Relaxed structures from a DFT study of these cases:
- HfCl4 adsorbed on a full inhibitor layer of 1,2,4-triazole (bound by triazole + NH2* → C2H2N3* + NH3; 3.4 per nm²) on amorphous Si3N4 with 4.3 NH2 and 4.3 NH per nm²
- the reaction N-H* + HfCl4 → N-HfCl3* + HCl at a full inhibitor layer of 1,2,4-triazole (bound by triazole + NH2* → C2H2N3* + NH3; 3.4 per nm²) on amorphous Si3N4 with 4.3 NH2 and 4.3 NH per nm²
- the reaction [C2H2N3]* + HfCl4 → Cl* + [C2H2N3]HfCl3 at a full inhibitor layer of 1,2,4-triazole (bound by triazole + NH2* → C2H2N3* + NH3; 3.4 per nm²) on amorphous Si3N4 with 4.3 NH2 and 4.3 NH per nm²
- HfCl4 adsorbed on a full inhibitor layer of 1,2,4-triazole (bound by triazole + NH2* → C2H2N3* + NH3; 3.4 per nm²), less one molecule per cell, on amorphous Si3N4 with 4.3 NH2 and 4.3 NH per nm²
- the reaction [C2H2N3]* + HfCl4 → Cl* + [C2H2N3]HfCl3 at a full inhibitor layer of 1,2,4-triazole (bound by triazole + NH2* → C2H2N3* + NH3; 3.4 per nm²), less one molecule per cell, on amorphous Si3N4 with 4.3 NH2 and 4.3 NH per nm²
- the reaction N-H* + HfCl4 → N-HfCl3* + HCl at a full inhibitor layer of 1,2,4-triazole (bound by triazole + NH2* → C2H2N3* + NH3; 3.4 per nm²), less one molecule per cell, on amorphous Si3N4 with 4.3 NH2 and 4.3 NH per nm²

They can include metastable forms and reference structures, such as a clean host or a free molecule. Learned potentials proposed many of the starting structures, and made any amorphous part.

A slab (C6Cl4H28HfN52Si31), relaxed in r2SCAN+rVV10 with the first 39 atoms held:
122
Lattice="10.7284 0 0 0.5929 10.8538 0 0 0 27.5" pbc="T T F"
H 2.188 4.547 6
H 5.754 2.33 6.18
H 10.494 4.261 6.169
H 3.997 7.335 6.398
H 6.981 8.052 6.417
H 3.483 2.948 6.589
H 6.258 10.457 6.727
H 5.228 4.859 6.786
Si 1.007 4.577 6.898
H 1.956 8.568 7.009
H 10.335 1.802 7.178
N 3.734 6.919 7.282
Si 5.192 1.868 7.478
N 3.711 2.662 7.536
N 8.811 6.255 7.483
H 2.967 10.382 7.474
N 5.474 0.144 7.553
H 8.732 0.884 7.605
H 11.187 8.916 7.608
N 0.959 6.191 7.706
Si 7.428 7.49 7.714
N 8.138 0.096 7.828
Si 4.791 5.75 7.882
Si 2.231 7.385 7.867
N 10.335 8.554 8.019
N 1.193 3.546 8.275
Si 10.277 6.88 8.401
N 3.258 10.443 8.433
Si 10.619 2.415 8.501
N 6.178 6.616 8.522
Si 6.697 0.455 8.707
N 6.376 2.136 8.839
Si 2.889 3.427 8.774
Si 9.291 9.658 8.783
Si 8.696 4.95 8.914
N 7.897 8.588 8.904
N 9.094 3.269 8.985
N 3.942 4.813 9.137
N 2.371 7.853 9.543
Si 2.259 0.797 9.611
N 0.539 1.141 9.565
Si 3.484 9.263 9.632
Si 7.502 3.023 9.848
N 9.795 5.962 9.793
N 7.272 4.736 9.891
N 3.077 2.262 9.993
N 4.98 8.636 10.032
Si 6.643 8.916 10.04
Si 6.424 6.194 10.215
N 7.099 10.53 10.344
N 9.642 10.53 10.316
Si 3.926 5.101 10.821
N 3.425 10.565 10.797
Si 10.528 0.259 10.902
Si 1.943 7.079 11.106
N 7.063 7.576 11.074
N 2.29 5.344 11.256
N 5.012 6.293 11.251
N 7.795 2.449 11.467
Si 10.009 5.762 11.46
Si 8.419 10.366 11.516
Si 3.667 2.446 11.611
N 4.623 3.801 11.602
Si 4.671 7.945 11.633
N 0.971 9.67 11.604
N 11.091 7.06 11.762
N 10.496 4.128 11.855
N 4.745 1.265 12.225
N 3.017 7.982 12.158
Si 4.378 10.708 12.243
N 10.492 1.349 12.282
Si 9.418 2.755 12.328
Si 1.428 4.226 12.286
Si 10.633 8.587 12.445
N 8.953 8.88 12.362
H 5.152 3.969 12.459
N 8.674 6.012 12.518
Si 7.947 7.526 12.496
Si 6.454 1.773 12.571
N 2.211 2.705 12.551
N 5.265 9.268 12.607
N 7.386 0.39 12.921
Si 2.132 9.366 12.866
Si 1.296 1.384 13.207
N 2.952 10.831 13.295
H 8.751 5.48 13.378
H 5.375 9.167 13.611
H 7.81 10.631 13.717
N 6.179 2.932 13.797
N 9.034 3.19 13.947
N 1.536 5.006 13.903
N 0.842 8.844 13.88
N 7.076 7.593 14.071
H 6.991 3.396 14.185
H 3.652 4.974 14.152
H 6 5.745 14.223
H 9.742 3.756 14.409
H 5.481 2.744 14.507
C 2.682 5.235 14.544
H 8.755 2.448 14.577
C 6.194 6.733 14.613
N 0.499 5.387 14.71
H 0.923 8.274 14.71
N 0.861 1.714 14.876
N 7.111 8.726 14.851
H 10.001 0.349 15.316
C 10.696 1.089 15.686
N 1.638 2.539 15.652
N 2.457 5.777 15.727
N 5.639 7.258 15.694
C 1.096 5.844 15.789
C 6.241 8.479 15.802
H 0.567 6.222 16.649
H 6.027 9.169 16.603
Cl 5.063 4.387 16.669
Cl 3.059 8.601 16.722
N 0.097 1.486 16.931
C 1.131 2.369 16.858
Hf 4.039 6.473 17.328
H 1.521 2.902 17.713
Cl 2.455 5.7 18.877
Cl 5.639 7.24 18.865

A slab (C6H28N52Si31), relaxed in r2SCAN+rVV10 with the first 39 atoms held:
117
Lattice="10.7284 0 0 0.5929 10.8538 0 0 0 25" pbc="T T F"
H 2.188 4.547 6
H 5.754 2.33 6.18
H 10.494 4.261 6.169
H 3.997 7.335 6.398
H 6.981 8.052 6.418
H 3.483 2.948 6.589
H 6.258 10.457 6.727
H 5.228 4.859 6.786
Si 1.007 4.577 6.898
H 1.956 8.568 7.009
H 10.335 1.802 7.179
N 3.734 6.919 7.282
Si 5.192 1.868 7.478
N 3.711 2.662 7.536
N 8.811 6.255 7.483
H 2.967 10.382 7.474
N 5.474 0.144 7.553
H 8.732 0.884 7.606
H 11.187 8.916 7.608
N 0.959 6.191 7.706
Si 7.428 7.49 7.714
N 8.138 0.096 7.828
Si 4.791 5.75 7.882
Si 2.231 7.385 7.867
N 10.335 8.554 8.019
N 1.193 3.546 8.275
Si 10.277 6.88 8.401
N 3.258 10.443 8.433
Si 10.619 2.415 8.501
N 6.178 6.616 8.522
Si 6.697 0.455 8.707
N 6.376 2.136 8.839
Si 2.889 3.427 8.774
Si 9.291 9.658 8.783
Si 8.696 4.95 8.914
N 7.897 8.588 8.904
N 9.094 3.269 8.985
N 3.942 4.813 9.137
N 2.371 7.853 9.543
Si 2.261 0.797 9.613
N 0.54 1.139 9.562
Si 3.487 9.261 9.63
Si 7.5 3.023 9.844
N 9.8 5.958 9.788
N 7.273 4.736 9.889
N 3.07 2.267 10.003
N 4.982 8.632 10.021
Si 6.642 8.918 10.038
Si 6.426 6.195 10.213
N 7.1 10.532 10.342
N 9.642 10.53 10.316
Si 3.93 5.1 10.825
N 3.43 10.562 10.798
Si 10.528 0.263 10.898
Si 1.955 7.082 11.109
N 7.064 7.579 11.07
N 5.017 6.292 11.248
N 2.307 5.352 11.295
N 7.793 2.444 11.46
Si 10.022 5.756 11.451
Si 8.419 10.364 11.515
Si 3.662 2.455 11.622
N 4.637 3.799 11.601
Si 4.691 7.947 11.632
N 0.97 9.677 11.603
N 11.096 7.064 11.749
N 10.508 4.124 11.853
N 3.031 7.996 12.149
N 4.741 1.27 12.229
Si 4.385 10.707 12.245
N 10.498 1.351 12.278
Si 9.42 2.758 12.319
Si 1.433 4.251 12.338
Si 10.636 8.585 12.437
N 8.955 8.881 12.368
H 5.123 3.992 12.476
N 8.685 6.007 12.5
Si 7.95 7.521 12.492
Si 6.452 1.775 12.563
N 2.218 2.723 12.585
N 5.283 9.278 12.592
N 7.38 0.388 12.919
Si 2.137 9.368 12.85
Si 1.298 1.39 13.201
N 2.951 10.834 13.296
H 8.808 5.515 13.379
H 5.587 9.201 13.558
H 7.797 10.633 13.714
N 6.178 2.91 13.816
N 9.01 3.144 13.939
N 1.415 5.073 13.937
N 0.857 8.824 13.876
N 7.077 7.501 14.047
H 6.34 5.495 14.138
H 7.009 3.318 14.23
H 3.436 5.696 14.255
H 9.692 3.754 14.396
H 8.795 2.365 14.546
H 5.452 2.704 14.489
C 2.424 5.645 14.627
C 6.404 6.467 14.608
H 0.959 8.178 14.647
N 11.006 5.191 14.688
N 0.861 1.7 14.882
N 6.973 8.579 14.891
H 9.959 0.374 15.276
C 10.674 1.083 15.668
N 1.659 2.479 15.679
C 0.692 5.822 15.773
N 2.01 6.134 15.781
N 5.872 6.805 15.764
C 6.248 8.102 15.891
H 10.745 6.064 16.58
H 5.985 8.715 16.74
N 0.079 1.444 16.927
C 1.139 2.296 16.877
H 1.537 2.799 17.745

A slab (C6Cl4H28HfN52Si31), relaxed in r2SCAN+rVV10 with the first 39 atoms held:
122
Lattice="10.7284 0 0 0.5929 10.8538 0 0 0 27.5" pbc="T T F"
H 2.188 4.547 6
H 5.754 2.33 6.18
H 10.494 4.261 6.169
H 3.997 7.335 6.398
H 6.981 8.052 6.417
H 3.483 2.948 6.589
H 6.258 10.457 6.727
H 5.228 4.859 6.786
Si 1.007 4.577 6.898
H 1.956 8.568 7.009
H 10.335 1.802 7.178
N 3.734 6.919 7.282
Si 5.192 1.868 7.478
N 3.711 2.662 7.536
N 8.811 6.255 7.483
H 2.967 10.382 7.474
N 5.474 0.144 7.553
H 8.732 0.884 7.605
H 11.187 8.916 7.608
N 0.959 6.191 7.706
Si 7.428 7.49 7.714
N 8.138 0.096 7.828
Si 4.791 5.75 7.882
Si 2.231 7.385 7.867
N 10.335 8.554 8.019
N 1.193 3.546 8.275
Si 10.277 6.88 8.401
N 3.258 10.443 8.433
Si 10.619 2.415 8.501
N 6.178 6.616 8.522
Si 6.697 0.455 8.707
N 6.376 2.136 8.839
Si 2.889 3.427 8.774
Si 9.291 9.658 8.783
Si 8.696 4.95 8.914
N 7.897 8.588 8.904
N 9.094 3.269 8.985
N 3.942 4.813 9.137
N 2.371 7.853 9.543
Si 2.259 0.795 9.614
N 0.538 1.146 9.573
Si 3.49 9.257 9.628
Si 7.514 3.019 9.825
N 9.793 5.96 9.785
N 7.276 4.731 9.898
N 3.057 2.273 10.008
N 4.986 8.628 10.02
Si 6.648 8.912 10.047
Si 6.421 6.19 10.213
N 7.1 10.531 10.342
N 9.639 10.555 10.324
Si 3.917 5.101 10.828
N 3.425 10.556 10.792
Si 10.533 0.267 10.911
Si 1.943 7.085 11.109
N 7.071 7.562 11.072
N 5.012 6.288 11.246
N 2.292 5.352 11.296
N 7.828 2.416 11.422
Si 10.005 5.767 11.445
Si 8.414 10.393 11.526
Si 3.628 2.463 11.633
N 4.618 3.804 11.635
Si 4.688 7.941 11.632
N 0.972 9.673 11.588
N 11.08 7.076 11.74
N 10.486 4.118 11.827
N 3.029 7.99 12.145
N 4.718 1.271 12.185
Si 4.389 10.699 12.23
N 10.519 1.353 12.316
Si 9.43 2.73 12.283
Si 1.402 4.264 12.347
Si 10.626 8.603 12.439
N 8.944 8.905 12.36
Si 6.401 1.808 12.497
N 8.696 6.018 12.547
Si 7.943 7.534 12.505
N 2.199 2.743 12.612
H 4.944 4.03 12.573
N 5.288 9.273 12.583
Si 2.136 9.36 12.838
N 7.305 0.41 12.937
Si 1.33 1.371 13.252
N 2.964 10.815 13.283
H 6.794 3.793 13.452
H 9.134 5.813 13.455
H 5.58 9.208 13.556
H 7.602 10.576 13.639
N 6.336 2.941 13.764
N 1.288 5.128 13.922
N 0.86 8.838 13.861
N 9.051 3.011 13.987
H 8.823 4 14.09
N 7.1 7.557 14.071
H 6.373 5.56 14.419
N 10.819 5.439 14.518
H 3.319 5.503 14.479
H 9.937 2.953 14.565
C 2.27 5.617 14.709
H 0.931 8.254 14.681
C 6.472 6.575 14.773
N 7.034 8.707 14.817
N 1.136 1.573 14.995
Hf 7.461 2.04 15.302
N 0.541 2.667 15.554
C 0.452 6.072 15.618
Cl 8.943 0.27 15.808
N 1.789 6.218 15.779
H 2.784 10.766 15.838
Cl 5.457 0.817 15.868
N 6.014 7.022 15.921
C 6.384 8.326 15.904
C 1.65 0.826 16.011
H 10.45 6.445 16.322
H 4.361 2.674 16.622
H 6.175 9.017 16.705
Cl 3.97 3.887 16.833
C 0.726 2.5 16.85
Cl 7.749 3.718 16.876
N 1.409 1.38 17.176
H 0.356 3.211 17.572

A slab (C6Cl3H27HfN52Si31), relaxed in r2SCAN+rVV10 with the first 39 atoms held:
120
Lattice="10.7284 0 0 0.5929 10.8538 0 0 0 27.5" pbc="T T F"
H 2.188 4.547 6
H 5.754 2.33 6.18
H 10.494 4.261 6.169
H 3.997 7.335 6.398
H 6.981 8.052 6.417
H 3.483 2.948 6.589
H 6.258 10.457 6.727
H 5.228 4.859 6.786
Si 1.007 4.577 6.898
H 1.956 8.568 7.009
H 10.335 1.802 7.178
N 3.734 6.919 7.282
Si 5.192 1.868 7.478
N 3.711 2.662 7.536
N 8.811 6.255 7.483
H 2.967 10.382 7.474
N 5.474 0.144 7.553
H 8.732 0.884 7.605
H 11.187 8.916 7.608
N 0.959 6.191 7.706
Si 7.428 7.49 7.714
N 8.138 0.096 7.828
Si 4.791 5.75 7.882
Si 2.231 7.385 7.867
N 10.335 8.554 8.019
N 1.193 3.546 8.275
Si 10.277 6.88 8.401
N 3.258 10.443 8.433
Si 10.619 2.415 8.501
N 6.178 6.616 8.522
Si 6.697 0.455 8.707
N 6.376 2.136 8.839
Si 2.889 3.427 8.774
Si 9.291 9.658 8.783
Si 8.696 4.95 8.914
N 7.897 8.588 8.904
N 9.094 3.269 8.985
N 3.942 4.813 9.137
N 2.371 7.853 9.543
Si 2.257 0.794 9.614
N 0.537 1.147 9.575
Si 3.491 9.257 9.629
Si 7.515 3.019 9.824
N 9.793 5.96 9.786
N 7.277 4.731 9.9
N 3.057 2.27 10.004
N 4.987 8.627 10.021
Si 6.648 8.913 10.049
Si 6.421 6.19 10.213
N 7.101 10.531 10.343
N 9.64 10.553 10.325
Si 3.916 5.102 10.827
N 3.423 10.555 10.794
Si 10.532 0.268 10.915
Si 1.944 7.083 11.109
N 7.073 7.562 11.074
N 5.012 6.287 11.246
N 2.29 5.35 11.294
N 7.83 2.414 11.418
Si 10.006 5.766 11.446
Si 8.415 10.396 11.529
Si 3.63 2.458 11.625
N 4.616 3.801 11.626
Si 4.688 7.941 11.633
N 0.969 9.676 11.601
N 11.082 7.073 11.742
N 10.487 4.119 11.831
N 3.029 7.988 12.146
N 4.718 1.269 12.183
Si 4.387 10.698 12.233
N 10.515 1.354 12.322
Si 9.426 2.731 12.289
Si 1.406 4.255 12.342
Si 10.626 8.599 12.442
N 8.945 8.908 12.365
Si 6.398 1.812 12.491
Si 7.946 7.536 12.508
N 2.202 2.734 12.604
H 4.963 4.017 12.558
N 8.701 6.022 12.554
N 5.286 9.273 12.581
Si 2.136 9.354 12.845
N 7.305 0.416 12.938
Si 1.329 1.368 13.253
N 2.962 10.812 13.287
H 6.825 3.799 13.399
H 9.157 5.831 13.458
H 5.598 9.214 13.549
H 7.6 10.588 13.644
N 6.326 2.978 13.731
N 0.863 8.82 13.867
N 9.033 3.018 13.99
N 1.321 5.052 13.953
H 8.805 4.008 14.085
N 7.106 7.563 14.074
H 6.414 5.557 14.425
N 10.87 5.48 14.507
H 9.912 2.951 14.574
H 3.34 5.043 14.673
H 0.927 8.209 14.668
C 6.485 6.576 14.774
N 7.007 8.718 14.81
C 2.304 5.297 14.85
N 1.134 1.577 14.997
Hf 7.4 2.068 15.309
N 0.523 2.66 15.56
C 0.508 5.941 15.689
Cl 5.393 0.884 15.81
H 2.839 10.805 15.831
Cl 8.901 0.324 15.859
N 1.835 5.859 15.947
N 6.002 7.023 15.911
C 6.345 8.335 15.888
C 1.679 0.848 16.009
H 10.517 6.349 16.385
H 6.106 9.033 16.676
C 0.727 2.502 16.854
Cl 7.658 3.78 16.858
N 1.44 1.399 17.176
H 0.345 3.205 17.578

A slab (C6Cl4H28HfN52Si31), relaxed in r2SCAN+rVV10 with the first 39 atoms held:
122
Lattice="10.7284 0 0 0.5929 10.8538 0 0 0 27.5" pbc="T T F"
H 2.188 4.547 6
H 5.754 2.33 6.18
H 10.494 4.261 6.169
H 3.997 7.335 6.398
H 6.981 8.052 6.417
H 3.483 2.948 6.589
H 6.258 10.457 6.727
H 5.228 4.859 6.786
Si 1.007 4.577 6.898
H 1.956 8.568 7.009
H 10.335 1.802 7.178
N 3.734 6.919 7.282
Si 5.192 1.868 7.478
N 3.711 2.662 7.536
N 8.811 6.255 7.483
H 2.967 10.382 7.474
N 5.474 0.144 7.553
H 8.732 0.884 7.605
H 11.187 8.916 7.608
N 0.959 6.191 7.706
Si 7.428 7.49 7.714
N 8.138 0.096 7.828
Si 4.791 5.75 7.882
Si 2.231 7.385 7.867
N 10.335 8.554 8.019
N 1.193 3.546 8.275
Si 10.277 6.88 8.401
N 3.258 10.443 8.433
Si 10.619 2.415 8.501
N 6.178 6.616 8.522
Si 6.697 0.455 8.707
N 6.376 2.136 8.839
Si 2.889 3.427 8.774
Si 9.291 9.658 8.783
Si 8.696 4.95 8.914
N 7.897 8.588 8.904
N 9.094 3.269 8.985
N 3.942 4.813 9.137
N 2.371 7.853 9.543
Si 2.26 0.796 9.615
N 0.539 1.141 9.566
Si 3.487 9.261 9.632
Si 7.501 3.023 9.845
N 9.799 5.956 9.786
N 7.273 4.736 9.89
N 3.072 2.264 9.998
N 4.982 8.632 10.027
Si 6.641 8.918 10.037
Si 6.426 6.195 10.214
N 7.098 10.531 10.339
N 9.642 10.533 10.321
Si 3.934 5.099 10.826
N 3.428 10.561 10.8
Si 10.528 0.268 10.907
Si 1.957 7.079 11.107
N 7.065 7.58 11.07
N 2.308 5.35 11.296
N 5.018 6.293 11.251
Si 10.019 5.751 11.448
N 7.794 2.443 11.459
Si 8.415 10.365 11.516
Si 3.665 2.454 11.615
N 4.642 3.796 11.597
Si 4.689 7.947 11.637
N 0.967 9.679 11.608
N 11.096 7.058 11.738
N 10.505 4.123 11.857
N 4.737 1.269 12.23
N 3.028 7.994 12.151
Si 4.379 10.708 12.249
N 10.504 1.358 12.29
Si 9.415 2.756 12.332
Si 1.431 4.248 12.332
Si 10.638 8.575 12.423
N 8.957 8.882 12.374
H 5.127 3.984 12.476
N 8.684 6.006 12.498
Si 7.95 7.519 12.491
Si 6.449 1.78 12.56
N 2.221 2.726 12.574
N 5.275 9.276 12.606
N 7.363 0.386 12.915
Si 2.132 9.365 12.857
Si 1.301 1.398 13.223
N 2.939 10.839 13.294
H 8.817 5.519 13.378
H 5.547 9.189 13.581
H 7.749 10.642 13.71
N 6.177 2.927 13.806
N 8.995 3.123 13.949
N 1.412 5.057 13.947
N 0.856 8.789 13.868
N 7.095 7.509 14.055
H 7.036 3.293 14.21
H 6.358 5.505 14.202
H 3.453 5.581 14.322
H 9.668 3.738 14.406
H 5.51 2.656 14.517
H 8.791 2.333 14.557
H 0.979 8.111 14.608
N 10.99 5.233 14.667
C 2.429 5.578 14.667
C 6.457 6.479 14.663
N 7.052 8.59 14.901
H 9.486 10 14.879
Cl 0.917 1.853 15.201
C 0.677 5.838 15.766
N 2.009 6.081 15.814
C 9.68 10.534 15.793
N 6.006 6.825 15.852
C 6.396 8.12 15.95
N 8.452 0.792 16.193
Cl 3.226 9.402 16.414
H 10.723 6.113 16.558
N 10.612 10.147 16.654
H 6.192 8.738 16.81
C 9.047 1.095 17.352
N 9.994 0.221 17.68
H 8.804 1.945 17.969
Hf 1.549 9.793 17.967
Cl 0.948 7.836 19.03
Cl 1.983 0.292 19.552

A slab (C4ClH26N49Si31), relaxed in r2SCAN+rVV10 with the first 39 atoms held:
111
Lattice="10.7284 0 0 0.5929 10.8538 0 0 0 27.5" pbc="T T F"
H 2.188 4.547 6
H 5.754 2.33 6.18
H 10.494 4.261 6.169
H 3.997 7.335 6.398
H 6.981 8.052 6.417
H 3.483 2.948 6.589
H 6.258 10.457 6.727
H 5.228 4.859 6.786
Si 1.007 4.577 6.898
H 1.956 8.568 7.009
H 10.335 1.802 7.178
N 3.734 6.919 7.282
Si 5.192 1.868 7.478
N 3.711 2.662 7.536
N 8.811 6.255 7.483
H 2.967 10.382 7.474
N 5.474 0.144 7.553
H 8.732 0.884 7.605
H 11.187 8.916 7.608
N 0.959 6.191 7.706
Si 7.428 7.49 7.714
N 8.138 0.096 7.828
Si 4.791 5.75 7.882
Si 2.231 7.385 7.867
N 10.335 8.554 8.019
N 1.193 3.546 8.275
Si 10.277 6.88 8.401
N 3.258 10.443 8.433
Si 10.619 2.415 8.501
N 6.178 6.616 8.522
Si 6.697 0.455 8.707
N 6.376 2.136 8.839
Si 2.889 3.427 8.774
Si 9.291 9.658 8.783
Si 8.696 4.95 8.914
N 7.897 8.588 8.904
N 9.094 3.269 8.985
N 3.942 4.813 9.137
N 2.371 7.853 9.543
Si 2.259 0.796 9.613
N 0.538 1.138 9.561
Si 3.487 9.262 9.632
Si 7.501 3.024 9.843
N 9.8 5.958 9.788
N 7.272 4.736 9.889
N 3.068 2.266 10.001
N 4.982 8.632 10.02
Si 6.642 8.919 10.038
Si 6.425 6.195 10.212
N 7.101 10.532 10.342
N 9.645 10.526 10.319
Si 3.931 5.1 10.825
N 3.425 10.562 10.8
Si 10.531 0.263 10.903
Si 1.954 7.084 11.111
N 7.064 7.579 11.07
N 5.017 6.292 11.248
N 2.307 5.352 11.296
N 7.793 2.445 11.456
Si 10.024 5.756 11.45
Si 8.421 10.359 11.517
Si 3.662 2.453 11.62
N 4.637 3.797 11.6
Si 4.692 7.947 11.631
N 0.97 9.676 11.609
N 11.096 7.064 11.751
N 10.508 4.125 11.855
N 3.032 7.996 12.15
N 4.741 1.269 12.229
Si 4.383 10.707 12.246
N 10.507 1.359 12.277
Si 9.421 2.755 12.316
Si 1.434 4.246 12.335
Si 10.637 8.584 12.445
N 8.954 8.878 12.377
H 5.122 3.991 12.475
N 8.687 6.004 12.5
Si 7.948 7.517 12.494
Si 6.454 1.773 12.56
N 2.221 2.721 12.584
N 5.282 9.278 12.592
N 7.382 0.388 12.915
Si 2.136 9.367 12.858
Si 1.296 1.389 13.229
N 2.951 10.834 13.301
H 8.814 5.517 13.38
H 5.593 9.203 13.557
H 7.83 10.649 13.726
N 6.184 2.907 13.816
N 9.003 3.115 13.943
N 1.422 5.066 13.942
N 0.862 8.814 13.878
N 7.054 7.469 14.038
H 6.341 5.451 14.065
H 7.029 3.284 14.234
H 3.437 5.725 14.239
H 9.68 3.732 14.394
H 8.876 2.296 14.526
H 5.466 2.687 14.493
C 2.426 5.671 14.614
C 6.381 6.413 14.557
N 11.011 5.2 14.689
H 0.961 8.184 14.66
N 6.917 8.524 14.905
Cl 0.862 1.78 15.199
N 5.815 6.718 15.707
C 0.691 5.869 15.752
N 2.007 6.192 15.752
C 6.172 8.016 15.873
H 10.741 6.134 16.55
H 5.879 8.606 16.729

A molecule (C2Cl3H2HfN3), relaxed in r2SCAN+rVV10:
11
C2Cl3H2HfN3
C -1.221 0.079 1.382
N -1.665 -1.166 1.203
C -0.935 -1.614 0.173
N -0.073 -0.709 -0.278
N -0.261 0.407 0.519
H -1.581 0.762 2.135
H -1.021 -2.598 -0.258
Hf 1.252 0.881 -0.901
Cl 0.781 0.862 -3.166
Cl 1.397 3.132 -0.341
Cl 3.325 -0.035 -0.469
